Relaxed crystal structures

CsScTe2 (I4/mcm), relaxed in r2SCAN+rVV10:
{"group": "I4/mcm", "cell": {"a": 9.183, "c": 7.523}, "sites": [["Cs", "4a", 0, 0, 0.25], ["Sc", "4b", 0, 0.5, 0.25], ["Te", "8h", 0.1606, 0.6606, 0]]}

Cs3Sc2Te4 (P-3m1), relaxed in r2SCAN+rVV10:
{"group": "P-3m1", "cell": {"a": 4.36, "c": 22.328}, "sites": [["Cs", "1a", 0, 0, 0], ["Te", "2d", "1/3", "2/3", 0.1245], ["Sc", "2d", "2/3", "1/3", 0.1947], ["Te", "2c", 0, 0, 0.2667], ["Cs", "2d", "1/3", "2/3", 0.3861]]}

K2ScTe2 (P-3m1), relaxed in r2SCAN+rVV10:
{"group": "P-3m1", "cell": {"a": 4.306, "c": 24.283}, "sites": [["K", "1a", 0, 0, 0], ["Te", "2d", "1/3", "2/3", 0.0989], ["Sc", "2d", "2/3", "1/3", 0.1647], ["Te", "2c", 0, 0, 0.2316], ["K", "2d", "1/3", "2/3", 0.3287], ["K", "1b", 0, 0, 0.5]]}

Cs5Sc2Te4 (P-3m1), relaxed in r2SCAN+rVV10:
{"group": "P-3m1", "cell": {"a": 4.422, "c": 31.215}, "sites": [["Cs", "1a", 0, 0, 0], ["Te", "2d", "1/3", "2/3", 0.0885], ["Sc", "2d", "2/3", "1/3", 0.1379], ["Te", "2c", 0, 0, 0.1887], ["Cs", "2d", "1/3", "2/3", 0.2734], ["Cs", "2d", "2/3", "1/3", 0.4263]]}

CsScTe4 (C2/c), relaxed in r2SCAN+rVV10:
{"group": "C2/c", "cell": {"a": 8.839, "b": 14.729, "c": 7.477, "beta": 112.36}, "sites": [["Cs", "4e", 0, 0.3746, 0.25], ["Sc", "4e", 0, 0.0011, 0.25], ["Te", "8f", 0.2625, 0.0953, 0.1225], ["Te", "8f", 0.9465, 0.1526, 0.9732]]}

CsScTe3 (Cmcm), relaxed in r2SCAN+rVV10:
{"group": "Cmcm", "cell": {"a": 6.856, "b": 15.981, "c": 6.832}, "sites": [["Cs", "4c", 0, 0.3049, 0.25], ["Sc", "4a", 0, 0, 0], ["Te", "4c", 0, 0.8568, 0.25], ["Te", "8g", 0.2228, 0.5905, 0.25]]}

CsScTe3 (Cc), relaxed in r2SCAN+rVV10:
{"group": "Cc", "cell": {"a": 8.367, "b": 14.547, "c": 7.307, "beta": 109.75}, "sites": [["Cs", "4a", 0.037, 0.3309, 0.312], ["Sc", "4a", -0.003, -0.0254, 0.1903], ["Te", "4a", 0.789, 0.9192, 0.8251], ["Te", "4a", 0.2536, 0.081, 0.0987], ["Te", "4a", 1.0232, 0.2014, 0.8487]]}

CsScTe4 (C2/m), relaxed in r2SCAN+rVV10:
{"group": "C2/m", "cell": {"a": 20.9, "b": 4.121, "c": 10.221, "beta": 90.54}, "sites": [["Cs", "4i", 0.0268, 0, 0.2402], ["Sc", "4i", 0.1821, 0, 0.9231], ["Te", "4i", 0.1851, 0, 0.6357], ["Te", "4i", 0.2271, 0, 0.1952], ["Te", "4i", 0.399, 0, 0.4663], ["Te", "4i", 0.406, 0, 0.0407]]}

CsScTe4 (I41/a), relaxed in r2SCAN+rVV10:
{"group": "I4_1/a", "origin": 1, "cell": {"a": 8.685, "c": 13.161}, "sites": [["Sc", "4a", 0, 0, 0], ["Cs", "4b", 0, 0, 0.5], ["Te", "16f", 0.1203, 0.2109, 0.1904]]}

K3ScTe3 (C2/m), relaxed in r2SCAN+rVV10:
{"group": "C2/m", "cell": {"a": 9.55, "b": 14.431, "c": 8.451, "beta": 100.15}, "sites": [["K", "4g", 0, 0.2438, 0], ["K", "4h", 0, 0.1726, 0.5], ["K", "4i", 0.6037, 0, 0.3637], ["Sc", "4i", 0.1749, 0, 0.146], ["Te", "8j", 0.3059, 0.1555, 0.2801], ["Te", "4i", 0.109, 0, 0.8074]]}

Cs3ScTe3 (C2/m), relaxed in r2SCAN+rVV10:
{"group": "C2/m", "cell": {"a": 10.101, "b": 14.767, "c": 9.381, "beta": 102.99}, "sites": [["Cs", "4g", 0, 0.2633, 0], ["Cs", "4h", 0, 0.1677, 0.5], ["Cs", "4i", 0.6129, 0, 0.3641], ["Sc", "4i", 0.1625, 0, 0.1482], ["Te", "8j", 0.2916, 0.1505, 0.2812], ["Te", "4i", 0.1149, 0, 0.8398]]}

Cs3ScTe3 (P-1), relaxed in r2SCAN+rVV10:
{"group": "P-1", "cell": {"a": 8.137, "b": 9.462, "c": 9.28, "alpha": 99.27, "beta": 93.76, "gamma": 110}, "sites": [["Cs", "2i", 0.6929, 0.2305, -0.0301], ["Cs", "2i", 0.8383, 0.1714, 0.5132], ["Cs", "2i", 0.6542, 0.5748, 0.3532], ["Sc", "2i", 0.1443, 0.1671, 0.1494], ["Te", "2i", 0.1137, 0.4431, 0.2575], ["Te", "2i", 0.4264, 0.1508, 0.3099], ["Te", "2i", 0.1551, 0.097, 0.8433]]}
